Relaxed structures from a DFT study of the reaction Ge2H6(g) → GeH3* + GeH3* (dissociative adsorption) at the two atoms of one dimer (bare Si and bare Si) on otherwise Br-covered Si(001)-2×1

They can include metastable forms and reference structures, such as a clean host or a free molecule. Learned potentials proposed many of the starting structures, and made any amorphous part.

A slab (Br14Ge2H38Si112), relaxed in r2SCAN+rVV10 with the first 64 atoms held:
166
Lattice="15.3748 0 0 0 15.3748 0 0 0 27.5" pbc="T T F"
H 1.922 0.789 6
H 5.766 0.789 6
H 9.609 0.789 6
H 13.453 0.789 6
H 1.922 3.055 6
H 5.766 3.055 6
H 9.609 3.055 6
H 13.453 3.055 6
H 1.922 4.633 6
H 5.766 4.633 6
H 9.609 4.633 6
H 13.453 4.633 6
H 1.922 6.899 6
H 5.766 6.899 6
H 9.609 6.899 6
H 13.453 6.899 6
H 1.922 8.476 6
H 5.766 8.476 6
H 9.609 8.476 6
H 13.453 8.476 6
H 1.922 10.742 6
H 5.766 10.742 6
H 9.609 10.742 6
H 13.453 10.742 6
H 1.922 12.32 6
H 5.766 12.32 6
H 9.609 12.32 6
H 13.453 12.32 6
H 1.922 14.586 6
H 5.766 14.586 6
H 9.609 14.586 6
H 13.453 14.586 6
Si 1.922 1.922 6.968
Si 5.766 1.922 6.968
Si 9.609 1.922 6.968
Si 13.453 1.922 6.968
Si 1.922 5.766 6.968
Si 5.766 5.766 6.968
Si 9.609 5.766 6.968
Si 13.453 5.766 6.968
Si 1.922 9.609 6.968
Si 5.766 9.609 6.968
Si 9.609 9.609 6.968
Si 13.453 9.609 6.968
Si 1.922 13.453 6.968
Si 5.766 13.453 6.968
Si 9.609 13.453 6.968
Si 13.453 13.453 6.968
Si 0 1.922 8.327
Si 3.844 1.922 8.327
Si 7.687 1.922 8.327
Si 11.531 1.922 8.327
Si 0 5.766 8.327
Si 3.844 5.766 8.327
Si 7.687 5.766 8.327
Si 11.531 5.766 8.327
Si 0 9.609 8.327
Si 3.844 9.609 8.327
Si 7.687 9.609 8.327
Si 11.531 9.609 8.327
Si 0 13.453 8.327
Si 3.844 13.453 8.327
Si 7.687 13.453 8.327
Si 11.531 13.453 8.327
Si 3.879 0 9.686
Si 7.665 0 9.687
Si 11.565 0 9.685
Si 15.346 0 9.683
Si 3.876 3.845 9.686
Si 7.654 3.841 9.681
Si 11.56 3.842 9.682
Si 15.337 3.845 9.687
Si 3.875 7.687 9.685
Si 7.66 7.687 9.681
Si 11.562 7.687 9.684
Si 15.341 7.687 9.681
Si 3.876 11.53 9.686
Si 7.654 11.534 9.681
Si 11.56 11.533 9.682
Si 15.337 11.53 9.687
Si 1.925 0 10.962
Si 9.618 0 10.974
Si 1.92 3.843 10.96
Si 9.604 3.838 10.956
Si 1.919 7.687 10.959
Si 9.607 7.687 10.962
Si 1.92 11.532 10.96
Si 9.605 11.536 10.956
Si 5.774 0 11.121
Si 13.457 0 11.12
Si 5.769 3.848 11.125
Si 13.444 3.85 11.126
Si 5.771 7.687 11.117
Si 13.456 7.687 11.118
Si 5.769 11.527 11.125
Si 13.444 11.524 11.126
Si 1.925 1.922 12.284
Si 9.622 1.926 12.292
Si 1.915 5.765 12.28
Si 9.632 5.759 12.274
Si 1.916 9.61 12.28
Si 9.632 9.616 12.274
Si 9.622 13.449 12.292
Si 1.925 13.452 12.284
Si 5.774 1.924 12.52
Si 13.456 1.923 12.516
Si 5.773 5.776 12.526
Si 13.422 5.773 12.524
Si 5.773 9.599 12.526
Si 13.422 9.602 12.524
Si 5.774 13.451 12.52
Si 13.456 13.452 12.516
Si 0.097 1.924 13.766
Si 3.756 1.92 13.764
Si 7.791 1.923 13.773
Si 11.452 1.931 13.781
Si 0.077 5.76 13.752
Si 3.746 5.77 13.762
Si 7.801 5.762 13.768
Si 11.411 5.868 13.787
Si 11.412 9.507 13.786
Si 0.077 9.615 13.752
Si 3.746 9.604 13.763
Si 7.801 9.613 13.768
Si 11.453 13.444 13.781
Si 0.097 13.451 13.766
Si 3.756 13.454 13.764
Si 7.791 13.451 13.772
Si 8.689 7.687 14.794
Si 10.865 3.894 14.947
Si 10.865 11.481 14.947
Si 0.715 0 14.973
Si 3.13 0 14.975
Si 8.413 0 14.978
Si 10.828 0 14.982
Si 0.718 3.848 14.974
Si 3.135 3.845 14.966
Si 8.453 3.845 14.961
Si 0.672 7.687 14.957
Si 3.089 7.687 14.965
Si 0.719 11.527 14.974
Si 3.135 11.529 14.966
Si 8.453 11.53 14.961
Si 11.02 7.688 15.273
H 7.883 7.688 16.328
Br 15.203 7.687 17.019
Br 3.854 0.001 17.077
Br 7.665 -0.001 17.074
Br 11.542 0.001 17.089
Br 15.354 -0.001 17.07
Br 0.017 3.842 17.083
Br 3.906 3.849 17.056
Br 7.761 3.873 17.088
Br 11.574 3.986 17.064
Br 3.803 7.688 17.082
Br 11.575 11.39 17.064
Br 0.017 11.531 17.084
Br 3.906 11.525 17.056
Br 7.763 11.5 17.088
Ge 7.477 7.69 17.926
H 6.628 6.433 17.994
H 6.62 8.941 17.989
H 10.708 7.697 18.158
Ge 9.553 7.699 19.145
H 9.554 6.45 20.014
H 9.549 8.953 20.004

A slab (Br14Ge2H38Si112), relaxed in r2SCAN+rVV10 with the first 64 atoms held:
166
Lattice="15.3748 0 0 0 15.3748 0 0 0 27.5" pbc="T T F"
H 1.922 0.789 6
H 5.766 0.789 6
H 9.609 0.789 6
H 13.453 0.789 6
H 1.922 3.055 6
H 5.766 3.055 6
H 9.609 3.055 6
H 13.453 3.055 6
H 1.922 4.633 6
H 5.766 4.633 6
H 9.609 4.633 6
H 13.453 4.633 6
H 1.922 6.899 6
H 5.766 6.899 6
H 9.609 6.899 6
H 13.453 6.899 6
H 1.922 8.476 6
H 5.766 8.476 6
H 9.609 8.476 6
H 13.453 8.476 6
H 1.922 10.742 6
H 5.766 10.742 6
H 9.609 10.742 6
H 13.453 10.742 6
H 1.922 12.32 6
H 5.766 12.32 6
H 9.609 12.32 6
H 13.453 12.32 6
H 1.922 14.586 6
H 5.766 14.586 6
H 9.609 14.586 6
H 13.453 14.586 6
Si 1.922 1.922 6.968
Si 5.766 1.922 6.968
Si 9.609 1.922 6.968
Si 13.453 1.922 6.968
Si 1.922 5.766 6.968
Si 5.766 5.766 6.968
Si 9.609 5.766 6.968
Si 13.453 5.766 6.968
Si 1.922 9.609 6.968
Si 5.766 9.609 6.968
Si 9.609 9.609 6.968
Si 13.453 9.609 6.968
Si 1.922 13.453 6.968
Si 5.766 13.453 6.968
Si 9.609 13.453 6.968
Si 13.453 13.453 6.968
Si 0 1.922 8.327
Si 3.844 1.922 8.327
Si 7.687 1.922 8.327
Si 11.531 1.922 8.327
Si 0 5.766 8.327
Si 3.844 5.766 8.327
Si 7.687 5.766 8.327
Si 11.531 5.766 8.327
Si 0 9.609 8.327
Si 3.844 9.609 8.327
Si 7.687 9.609 8.327
Si 11.531 9.609 8.327
Si 0 13.453 8.327
Si 3.844 13.453 8.327
Si 7.687 13.453 8.327
Si 11.531 13.453 8.327
Si 3.878 0 9.685
Si 7.663 0 9.685
Si 11.565 0 9.684
Si 15.347 0 9.682
Si 3.875 3.844 9.685
Si 7.656 3.842 9.682
Si 11.561 3.843 9.683
Si 15.336 3.845 9.687
Si 3.874 7.687 9.685
Si 7.66 7.687 9.681
Si 11.563 7.687 9.685
Si 15.34 7.687 9.681
Si 3.875 11.53 9.685
Si 7.656 11.533 9.682
Si 11.561 11.532 9.683
Si 15.336 11.529 9.687
Si 1.924 0 10.962
Si 9.616 0 10.968
Si 1.919 3.843 10.96
Si 9.606 3.84 10.959
Si 1.918 7.687 10.959
Si 9.608 7.687 10.962
Si 1.919 11.532 10.96
Si 9.606 11.534 10.959
Si 5.773 0 11.12
Si 13.459 0 11.118
Si 5.768 3.846 11.122
Si 13.444 3.854 11.13
Si 5.771 7.687 11.115
Si 13.456 7.687 11.121
Si 5.768 11.529 11.122
Si 13.444 11.521 11.129
Si 1.924 1.922 12.284
Si 9.62 1.923 12.287
Si 1.914 5.765 12.28
Si 9.635 5.762 12.278
Si 1.914 9.609 12.28
Si 9.635 9.612 12.278
Si 1.924 13.452 12.284
Si 9.62 13.451 12.287
Si 5.774 1.923 12.519
Si 13.458 1.922 12.513
Si 5.771 5.774 12.52
Si 13.419 5.777 12.533
Si 5.771 9.601 12.52
Si 13.42 9.598 12.532
Si 5.774 13.451 12.519
Si 13.458 13.452 12.513
Si 0.096 1.924 13.768
Si 3.756 1.92 13.763
Si 7.791 1.923 13.77
Si 11.451 1.928 13.771
Si 0.079 5.762 13.757
Si 3.747 5.769 13.758
Si 7.797 5.759 13.761
Si 11.41 5.877 13.802
Si 11.41 9.498 13.801
Si 0.079 9.612 13.757
Si 3.747 9.606 13.758
Si 7.797 9.615 13.762
Si 11.451 13.447 13.772
Si 0.096 13.451 13.767
Si 3.756 13.455 13.763
Si 7.79 13.452 13.77
Si 8.667 7.687 14.794
Si 10.868 3.889 14.938
Si 10.867 11.486 14.938
Si 0.716 0 14.973
Si 3.131 0 14.975
Si 8.413 0 14.976
Si 10.829 0 14.978
Si 0.721 3.848 14.975
Si 3.137 3.845 14.964
Si 8.456 3.844 14.957
Si 0.684 7.687 14.963
Si 3.102 7.687 14.962
Si 0.721 11.527 14.975
Si 3.137 11.53 14.965
Si 8.455 11.53 14.957
Si 11 7.687 15.312
H 7.792 7.686 16.271
Br 11.602 3.932 17.047
Br 15.226 7.686 17.03
Br 11.599 11.442 17.048
Br 3.855 0.001 17.077
Br 7.668 0 17.073
Br 11.544 0 17.084
Br 15.355 -0.001 17.071
Br 0.031 3.842 17.089
Br 3.911 3.85 17.053
Br 7.768 3.87 17.085
Br 3.86 7.688 17.066
Br 0.029 11.531 17.088
Br 3.91 11.527 17.054
Br 7.766 11.505 17.084
Ge 7.56 7.686 17.903
H 6.71 6.435 18.049
H 6.717 8.94 18.05
H 10.469 6.418 18.575
H 10.467 8.948 18.591
Ge 9.721 7.68 18.953
H 9.372 7.671 20.441

A slab (Br14Ge2H38Si112), relaxed in r2SCAN+rVV10 with the first 64 atoms held:
166
Lattice="15.3748 0 0 0 15.3748 0 0 0 27.5" pbc="T T F"
H 1.922 0.789 6
H 5.766 0.789 6
H 9.609 0.789 6
H 13.453 0.789 6
H 1.922 3.055 6
H 5.766 3.055 6
H 9.609 3.055 6
H 13.453 3.055 6
H 1.922 4.633 6
H 5.766 4.633 6
H 9.609 4.633 6
H 13.453 4.633 6
H 1.922 6.899 6
H 5.766 6.899 6
H 9.609 6.899 6
H 13.453 6.899 6
H 1.922 8.476 6
H 5.766 8.476 6
H 9.609 8.476 6
H 13.453 8.476 6
H 1.922 10.742 6
H 5.766 10.742 6
H 9.609 10.742 6
H 13.453 10.742 6
H 1.922 12.32 6
H 5.766 12.32 6
H 9.609 12.32 6
H 13.453 12.32 6
H 1.922 14.586 6
H 5.766 14.586 6
H 9.609 14.586 6
H 13.453 14.586 6
Si 1.922 1.922 6.968
Si 5.766 1.922 6.968
Si 9.609 1.922 6.968
Si 13.453 1.922 6.968
Si 1.922 5.766 6.968
Si 5.766 5.766 6.968
Si 9.609 5.766 6.968
Si 13.453 5.766 6.968
Si 1.922 9.609 6.968
Si 5.766 9.609 6.968
Si 9.609 9.609 6.968
Si 13.453 9.609 6.968
Si 1.922 13.453 6.968
Si 5.766 13.453 6.968
Si 9.609 13.453 6.968
Si 13.453 13.453 6.968
Si 0 1.922 8.327
Si 3.844 1.922 8.327
Si 7.687 1.922 8.327
Si 11.531 1.922 8.327
Si 0 5.766 8.327
Si 3.844 5.766 8.327
Si 7.687 5.766 8.327
Si 11.531 5.766 8.327
Si 0 9.609 8.327
Si 3.844 9.609 8.327
Si 7.687 9.609 8.327
Si 11.531 9.609 8.327
Si 0 13.453 8.327
Si 3.844 13.453 8.327
Si 7.687 13.453 8.327
Si 11.531 13.453 8.327
Si 3.876 0 9.683
Si 7.662 0 9.686
Si 11.566 0.001 9.681
Si 15.345 -0.001 9.684
Si 3.875 3.844 9.684
Si 7.656 3.842 9.68
Si 11.566 3.843 9.68
Si 15.339 3.844 9.686
Si 3.874 7.688 9.683
Si 7.661 7.689 9.683
Si 11.564 7.69 9.684
Si 15.34 7.688 9.684
Si 3.876 11.529 9.687
Si 7.656 11.532 9.684
Si 11.557 11.53 9.688
Si 15.336 11.529 9.688
Si 9.611 3.844 10.95
Si 9.619 0.005 10.964
Si 1.921 3.841 10.961
Si 1.92 7.685 10.959
Si 9.61 7.699 10.963
Si 1.919 11.528 10.961
Si 9.602 11.532 10.969
Si 1.924 15.372 10.963
Si 5.767 0 11.117
Si 5.769 3.846 11.118
Si 13.45 3.851 11.126
Si 5.768 7.691 11.115
Si 13.453 7.688 11.123
Si 5.77 11.525 11.126
Si 13.444 11.519 11.132
Si 13.453 15.372 11.12
Si 1.924 1.919 12.284
Si 9.622 1.931 12.281
Si 1.919 5.763 12.281
Si 9.653 5.767 12.262
Si 1.915 9.606 12.282
Si 9.629 9.615 12.302
Si 1.924 13.449 12.285
Si 9.624 13.459 12.283
Si 5.768 1.924 12.514
Si 13.455 1.921 12.513
Si 5.77 5.774 12.512
Si 13.429 5.772 12.527
Si 5.773 9.599 12.53
Si 13.416 9.598 12.538
Si 13.449 13.449 12.518
Si 5.766 13.453 12.515
Si 7.808 5.762 13.726
Si 7.788 13.467 13.749
Si 0.094 1.919 13.763
Si 3.754 1.919 13.766
Si 7.788 1.926 13.756
Si 11.447 1.929 13.772
Si 0.085 5.766 13.757
Si 3.751 5.762 13.761
Si 11.423 5.869 13.792
Si 11.411 9.497 13.819
Si 0.08 9.602 13.757
Si 3.745 9.606 13.764
Si 7.789 9.604 13.797
Si 3.753 13.447 13.77
Si 11.443 13.437 13.785
Si 0.091 13.452 13.761
Si 8.694 7.664 14.8
Si 8.439 3.857 14.932
Si 10.853 3.888 14.938
Si 8.412 0.012 14.971
Si 10.826 -0.001 14.975
Si 0.711 3.846 14.967
Si 3.126 3.84 14.97
Si 0.701 7.685 14.976
Si 3.125 7.681 14.967
Si 0.701 11.525 14.965
Si 3.116 11.525 14.975
Si 10.835 11.48 14.965
Si 8.419 11.554 14.953
Si 0.715 15.372 14.974
Si 3.131 15.371 14.975
Si 11.03 7.667 15.312
H 7.89 7.412 16.308
Br 7.64 4 17.021
Br 3.955 7.658 17.045
Br 15.266 7.684 17.05
Br 7.586 11.729 17.022
Br 15.363 -0.001 17.074
Br 7.678 0.116 17.07
Br 3.842 3.825 17.078
Br 15.362 3.839 17.069
Br 11.554 3.918 17.059
Br 11.494 11.427 17.101
Br 3.814 11.502 17.09
Br 15.327 11.533 17.059
Br 3.867 15.356 17.073
Br 11.548 15.37 17.08
H 9.17 9.187 17.477
Ge 8.105 8.146 17.77
H 6.723 8.762 17.938
H 9.946 5.695 18.89
Ge 8.77 6.503 19.394
H 7.578 5.639 19.762
H 9.171 7.369 20.586
